Relaxed structures: ZnN6

In ZnN6, one Zn atom in 6 was replaced by Mg or Bi. All runs used one cell of 42 atoms, in which the atoms and the lattice relaxed.

Mg substituting for Zn in ZnN6 (C2), 1 in 6, relaxed in r2SCAN:
42
Lattice="3.0335 0.0845 -6.4928 -5.6978 -8.293 0.1426 -5.4748 8.1444 0.0262" pbc="T T T"
N -2.491 1.923 -6.4
Zn 1.136 -0.046 -6.053
Zn -4.423 -2.771 -5.95
Zn -4.229 2.757 -5.891
N 0.002 -1.637 -5.524
N -5.541 -4.387 -5.425
N -5.388 1.158 -5.334
N 1.091 1.094 -4.458
N -0.216 -1.735 -4.328
N -5.739 -4.504 -4.229
N -4.452 -1.77 -4.247
N -4.306 3.82 -4.244
N -5.495 1.045 -4.13
N -4.239 -7.279 -3.211
N -0.393 -1.806 -3.209
N -2.248 0.849 -3.233
N -3.913 3.73 -3.151
N -2.264 -4.672 -3.116
N -5.899 -4.592 -3.108
N -4.075 -1.855 -3.148
N -7.9 -1.848 -3.04
N -5.576 0.952 -2.999
N -9.353 0.864 -2.081
N -2.441 0.931 -2.117
N -3.512 3.748 -2.056
N -2.487 -4.587 -2.007
N -3.688 -1.83 -2.048
N -8.095 -1.763 -1.923
N -2.674 1.051 -0.928
N -2.762 -4.472 -0.824
N -8.332 -1.636 -0.735
Zn -3.925 -2.845 -0.384
Zn -3.793 2.687 -0.415
Mg -9.57 0.076 -0.228
N -5.596 -0.513 0.019
N -5.54 4.91 -0.044
N -5.554 6.045 -0.006
N -5.578 7.258 0.034
N -5.548 -6.071 0.056
N -5.623 -4.937 0.071
N -5.681 -3.725 0.082
N -5.555 0.62 0.054

Mg substituting for Zn in ZnN6 (C2), 1 in 6, relaxed in PBEsol:
42
Lattice="2.9486 0.0766 -6.5116 -5.7365 -8.2213 0.0415 -5.4902 8.0582 -0.0438" pbc="T T T"
N -2.604 1.898 -6.514
Zn -4.535 -2.746 -6.073
Zn 1.053 -0.022 -6.084
Zn -4.333 2.746 -6.003
N -5.683 -4.356 -5.605
N -0.114 -1.603 -5.608
N -5.497 1.145 -5.481
N 1.063 1.068 -4.472
N -5.898 -4.491 -4.41
N -4.538 -1.802 -4.357
N -0.352 -1.726 -4.414
N -5.601 1.009 -4.275
N -4.386 3.77 -4.346
N -4.306 -7.238 -3.321
N -6.075 -4.595 -3.287
N -4.158 -1.874 -3.254
N -0.549 -1.82 -3.294
N -2.278 0.817 -3.262
N -7.928 -1.846 -3.154
N -3.992 3.678 -3.248
N -2.269 -4.654 -3.147
N -5.682 0.898 -3.14
N -9.435 0.817 -2.256
N -3.769 -1.835 -2.151
N -2.458 0.915 -2.138
N -3.589 3.698 -2.149
N -2.493 -4.546 -2.033
N -8.121 -1.754 -2.031
N -2.677 1.06 -0.946
N -2.767 -4.404 -0.85
N -8.356 -1.617 -0.84
Zn -3.953 -2.78 -0.459
Zn -3.828 2.694 -0.485
Mg -9.627 0.106 -0.366
N -5.621 -0.539 -0.077
N -5.551 4.83 -0.113
N -5.57 5.972 -0.08
N -5.53 -6.042 -0.032
N -5.627 -4.902 -0.021
N -5.704 -3.69 -0.015
N -5.581 0.6 -0.042
N -5.601 7.188 -0.046

Mg substituting for Zn in ZnN6 (C2), 1 in 6, relaxed in r2SCAN+D3(BJ)-ATM:
42
Lattice="2.9777 0.0868 -6.4161 -5.6555 -8.2184 0.1157 -5.444 8.0775 -0.0106" pbc="T T T"
N -2.511 1.882 -6.345
Zn 1.086 -0.048 -5.999
Zn -4.438 -2.727 -5.926
Zn -4.238 2.744 -5.868
N -5.553 -4.332 -5.376
N -0.042 -1.626 -5.444
N -5.399 1.157 -5.293
N 1.047 1.112 -4.42
N -5.741 -4.449 -4.179
N -4.454 -1.717 -4.231
N -0.252 -1.721 -4.248
N -4.301 3.815 -4.229
N -5.506 1.047 -4.09
N -2.219 0.85 -3.26
N -4.219 -7.187 -3.207
N -2.235 -4.617 -3.141
N -5.89 -4.537 -3.057
N -7.832 -1.815 -3.101
N -4.06 -1.807 -3.14
N -0.42 -1.789 -3.128
N -3.889 3.724 -3.143
N -5.589 0.957 -2.959
N -9.278 0.889 -2.123
N -2.417 0.925 -2.144
N -3.468 3.737 -2.056
N -2.463 -4.543 -2.031
N -3.653 -1.792 -2.047
N -8.033 -1.731 -1.985
N -2.654 1.04 -0.957
N -2.746 -4.439 -0.851
N -8.278 -1.605 -0.799
Zn -3.908 -2.817 -0.395
Zn -3.771 2.667 -0.425
Mg -9.522 0.095 -0.277
N -5.516 4.828 -0.101
N -5.526 5.962 -0.055
N -5.518 -6.054 0.031
N -5.594 -4.919 0.046
N -5.568 -0.553 -0.014
N -5.523 0.579 0.026
N -5.55 7.173 -0.008
N -5.652 -3.71 0.058

Bi substituting for Zn in ZnN6 (C2), 1 in 6, spin-polarized, relaxed in r2SCAN:
42
Lattice="3.4085 0.1639 -6.6107 -5.8644 -8.7786 0.5062 -5.4284 8.4776 0.2674" pbc="T T T"
N -2.384 -6.06 -6.115
Zn 1.296 -0.191 -5.865
Zn -3.726 3.143 -5.799
Zn -4.32 -3.086 -5.562
N 0.035 -1.656 -5.341
N -4.866 1.543 -5.174
N -5.294 -4.767 -5.032
N -0.084 -1.874 -4.146
N -4.496 -1.875 -4.016
N -5.004 1.427 -3.974
N -3.822 4.108 -4.047
N -4.133 -7.764 -3.886
N -5.539 -4.89 -3.845
N -2.52 -4.583 -2.982
N -0.176 -2.057 -3.03
N -3.509 -7.723 -2.891
N -4.242 -1.931 -2.877
N -2.007 0.638 -2.886
N -5.154 1.3 -2.85
N -3.504 3.887 -2.948
N -5.757 -4.998 -2.735
N -7.861 -2.171 -2.558
N -2.725 -4.558 -1.865
N -2.333 0.768 -1.806
N -3.164 3.763 -1.836
N -3.986 -1.873 -1.742
N -8.365 0.845 -1.611
N -8.201 -2.114 -1.478
N -2.965 -4.52 -0.67
N -2.691 0.931 -0.653
N -8.568 -2.053 -0.314
Zn -3.718 2.653 -0.288
Zn -4.193 -2.976 -0.119
N -5.866 -0.364 0.107
N -5.678 0.75 0.177
N -5.624 4.837 0.155
N -5.817 5.964 0.215
N -5.974 7.152 0.247
Bi -9.823 -0.17 0.315
N -5.502 1.957 0.263
N -5.908 -3.875 0.425
N -5.835 -5.091 0.454

Bi substituting for Zn in ZnN6 (C2), 1 in 6, spin-polarized, relaxed in PBEsol:
42
Lattice="3.3334 0.1328 -6.6098 -5.8852 -8.7296 0.3887 -5.4438 8.4295 0.2365" pbc="T T T"
N -2.473 -4.965 -6.189
N -2.566 -3.749 -6.249
N -2.41 -6.104 -6.118
Zn 1.23 -0.195 -5.901
Zn -3.788 3.172 -5.876
Zn -4.393 -3.109 -5.674
N -0.053 -1.655 -5.422
N -4.944 1.557 -5.289
N -5.396 -4.781 -5.189
N 1.64 0.948 -4.387
N -0.204 -1.869 -4.226
N -4.594 -1.933 -4.122
N -5.057 1.418 -4.084
N -3.916 4.082 -4.114
N -5.63 -4.928 -3.999
N -2.591 -4.595 -3.057
N -0.326 -2.044 -3.105
N -3.615 -7.742 -3.003
N -4.346 -1.97 -2.976
N -5.18 1.273 -2.953
N -3.59 3.861 -3.012
N -5.838 -5.055 -2.883
N -2.03 0.633 -2.928
N -7.884 -2.195 -2.691
N -2.757 -4.536 -1.928
N -3.242 3.742 -1.898
N -4.104 -1.885 -1.834
N -2.347 0.769 -1.84
N -8.479 0.779 -1.75
N -8.208 -2.135 -1.598
N -2.954 -4.459 -0.725
N -2.696 0.941 -0.681
N -8.56 -2.065 -0.427
Zn -3.731 2.656 -0.336
Zn -4.209 -2.941 -0.19
N -5.899 -0.351 0.042
N -5.704 0.77 0.103
N -5.651 4.823 0.127
Bi -9.784 -0.153 0.221
N -5.52 1.978 0.18
N -5.814 5.962 0.197
N -5.942 7.157 0.245

Bi substituting for Zn in ZnN6 (C2), 1 in 6, spin-polarized, relaxed in r2SCAN+D3(BJ)-ATM:
42
Lattice="3.3746 0.1705 -6.5504 -5.7986 -8.7321 0.5155 -5.3514 8.4217 0.2669" pbc="T T T"
N -2.38 -6.034 -6.061
Zn 1.296 -0.202 -5.809
Zn -3.671 3.13 -5.731
Zn -4.298 -3.069 -5.51
N 0.025 -1.636 -5.27
N -4.835 1.574 -5.087
N -5.225 -4.756 -4.942
N -0.115 -1.856 -4.079
N -4.477 -1.826 -3.994
N -3.742 4.131 -3.997
N -4.023 -7.701 -3.855
N -4.983 1.46 -3.889
N -5.465 -4.886 -3.756
N -2.454 -4.548 -2.985
N -0.23 -2.045 -2.967
N -4.21 -1.882 -2.858
N -1.99 0.632 -2.912
N -3.418 3.883 -2.906
N -5.146 1.331 -2.767
N -5.681 -5.006 -2.647
N -8.777 0.763 -2.579
N -7.646 -2.154 -2.549
N -2.674 -4.519 -1.871
N -2.299 0.748 -1.825
N -3.069 3.728 -1.802
N -3.94 -1.826 -1.727
N -8.226 0.852 -1.554
N -8.05 -2.109 -1.49
N -2.927 -4.481 -0.68
N -2.641 0.901 -0.667
N -8.485 -2.063 -0.35
Zn -3.67 2.612 -0.275
Zn -4.159 -2.948 -0.123
N -5.511 4.755 0.118
N -5.829 -0.415 0.159
N -5.621 0.697 0.228
N -5.706 5.88 0.209
Bi -9.714 -0.169 0.291
N -5.428 1.898 0.315
N -5.865 7.064 0.273
N -5.787 -5.072 0.445
N -5.857 -3.858 0.416

Bi substituting for Zn in ZnN6 (C2), 1 in 6, spin-polarized, relaxed in HSE06:
42
Lattice="3.3459 0.1739 -6.6918 -6.0235 -9.0265 0.382 -5.5201 8.6777 0.1641" pbc="T T T"
N -2.658 -3.834 -6.357
N -2.522 -6.171 -6.293
N -2.579 -5.047 -6.328
Zn 1.157 -0.157 -5.998
Zn -3.985 3.164 -5.973
Zn -4.513 -3.203 -5.78
N -0.096 -1.696 -5.541
N -5.084 1.519 -5.403
N -5.57 -4.881 -5.337
N -0.235 -1.91 -4.35
N 1.513 0.957 -4.425
N -5.801 -5.031 -4.151
N -4.634 -2.071 -4.156
N -5.176 1.373 -4.203
N -3.999 4.118 -4.208
N -0.347 -2.091 -3.246
N -3.829 -8.022 -3.089
N -6.006 -5.156 -3.051
N -5.282 1.223 -3.088
N -3.687 3.928 -3.109
N -2.577 -4.803 -2.99
N -4.396 -2.115 -3.021
N -2.084 0.673 -2.905
N -8.138 -2.29 -2.677
N -8.718 0.748 -1.961
N -3.355 3.828 -2.002
N -2.769 -4.738 -1.882
N -4.158 -2.064 -1.891
N -2.414 0.82 -1.839
N -8.411 -2.203 -1.592
N -2.994 -4.65 -0.69
N -2.774 0.999 -0.691
N -8.708 -2.112 -0.411
Zn -3.79 2.756 -0.371
Zn -4.252 -3.1 -0.196
N -5.932 -0.224 -0.08
N -5.778 0.884 0.005
N -5.751 5.134 0.033
N -5.631 2.092 0.107
N -5.916 6.253 0.086
N -6.053 7.446 0.123
Bi -9.979 -0.26 0.231
